Relaxed surfaces of Sb4SeTe2S3 (Pmc21)

Miller indices refer to the conventional cell with roughly a = 4.0 Å, b = 11.7 Å, c = 11.8 Å. A slab's termination, or an adsorbate's site, needn't be the most stable one. Unless it was free, the lattice is the bulk crystal's, which may come from another functional.

A (001) slab (6 S, 8 Sb, 2 Se and 4 Te atoms), relaxed in r2SCAN+rVV10 with the first 8 atoms held:
20
Lattice="4.0129 0 0 0 11.5758 0 0 0 25.1954" pbc="T T F"
Te 0 7.061 10.419
S 2.006 2.329 11.015
Sb 2.006 9.271 11.425
Se 0 11.094 12.124
S 2.006 5.261 13.071
Sb 0 3.549 13.707
S 0 8.066 14.049
Te 2.006 1.363 14.704
S 2.006 6.285 7.124
Sb 0 7.939 7.785
S 0 3.45 8.065
Te 2.006 10.234 8.775
Sb 2.006 4.667 9.114
Sb 0 1.098 9.949
Sb 2.006 6.755 15.102
Sb 0 10.303 15.851
Te 0 4.542 16.341
S 2.006 9.195 16.982
Sb 2.006 2.145 17.373
Se 0 0.404 18.077

A (013) slab (18 S, 24 Sb, 6 Se and 12 Te atoms), relaxed in r2SCAN+rVV10 with the first 30 atoms held:
60
Lattice="4.0129 0 0 0 36.6973 0 0 0 28.0252" pbc="T T F"
Te 0 24.105 11.532
Se 0 19.738 11.842
Sb 2.006 21.689 11.77
Sb 0 8.168 11.863
Sb 0 15.412 12.037
Sb 2.006 4.456 12.151
Sb 2.006 11.884 12.291
S 2.006 0.129 12.412
Sb 0 35 12.461
Te 2.006 32.61 12.698
Sb 0 29.883 13.013
S 2.006 8.973 13.261
Se 0 5.955 13.402
S 2.006 28.391 13.626
Te 2.006 17.158 13.687
S 0 2.467 14.244
Te 0 13.644 14.226
S 0 21.981 14.643
S 2.006 24.952 14.624
Sb 2.006 0.939 14.82
Te 0 35.06 15.274
Sb 2.006 32.644 15.511
Sb 0 19.122 15.605
Se 0 30.692 15.584
Sb 0 26.366 15.779
Sb 2.006 15.41 15.892
Sb 2.006 22.838 16.033
Sb 0 9.257 16.203
S 2.006 11.083 16.154
Te 2.006 6.867 16.44
S 2.006 2.768 7.257
S 0 36.377 7.456
Sb 0 4.226 8.361
Sb 2.006 0.684 8.629
S 2.006 25.929 8.676
Sb 0 24.104 8.751
Te 2.006 21.693 8.957
Sb 0 18.878 9.372
S 2.006 17.369 9.774
Te 2.006 6.138 9.898
S 0 28.315 10.536
Te 0 2.63 10.623
S 0 10.975 10.928
S 2.006 13.988 10.899
Sb 2.006 26.764 11.054
Sb 0 4.087 16.785
S 2.006 20.012 16.963
Se 0 16.945 17.14
S 2.006 2.564 17.327
Te 2.006 28.168 17.32
S 0 13.491 18.037
Te 0 24.681 18.037
Sb 2.006 11.981 18.465
Te 0 9.289 19.009
Sb 2.006 6.851 19.226
Sb 0 30.223 19.187
Se 0 4.893 19.338
Sb 2.006 26.586 19.602
S 2.006 31.354 20.239
Se 0 28.149 20.823

A (012) slab (12 S, 16 Sb, 4 Se and 8 Te atoms), relaxed in r2SCAN+rVV10 with the first 17 atoms held:
40
Lattice="4.0129 0 0 0 26.0135 0 0 0 24.8651" pbc="T T F"
Se 0 3.464 10.524
Sb 0 13.019 10.535
S 2.006 6.471 10.819
S 0 25.904 10.857
Se 0 17.328 10.964
Sb 2.006 19.269 11.173
Sb 2.006 24.309 11.207
Te 0 21.694 11.285
Te 0 10.954 12.447
Te 2.006 14.509 12.419
Sb 0 1.186 13.582
Te 2.006 3.929 13.662
Sb 0 6.329 13.771
S 2.006 8.143 13.986
S 2.006 25.634 13.974
S 0 19.145 14.058
Sb 2.006 12.462 14.349
Te 2.006 4.685 7.141
Sb 0 16.827 8.398
Te 2.006 19.636 8.38
Sb 0 22.065 8.522
S 2.006 15.268 8.589
S 0 8.802 8.707
S 2.006 23.859 8.711
Sb 2.006 2.631 8.913
Sb 0 6.065 9.22
S 2.006 11.771 9.196
Sb 2.006 9.458 10.248
S 2.006 22.017 14.395
Sb 0 16.136 14.613
Sb 2.006 19.568 15.655
Se 0 13.773 15.83
Sb 0 22.917 15.762
S 2.006 16.808 16.13
Se 0 1.586 16.247
S 0 10.254 16.192
Sb 2.006 3.523 16.421
Sb 2.006 8.692 16.404
Te 0 5.978 16.564
Te 0 21.012 17.688
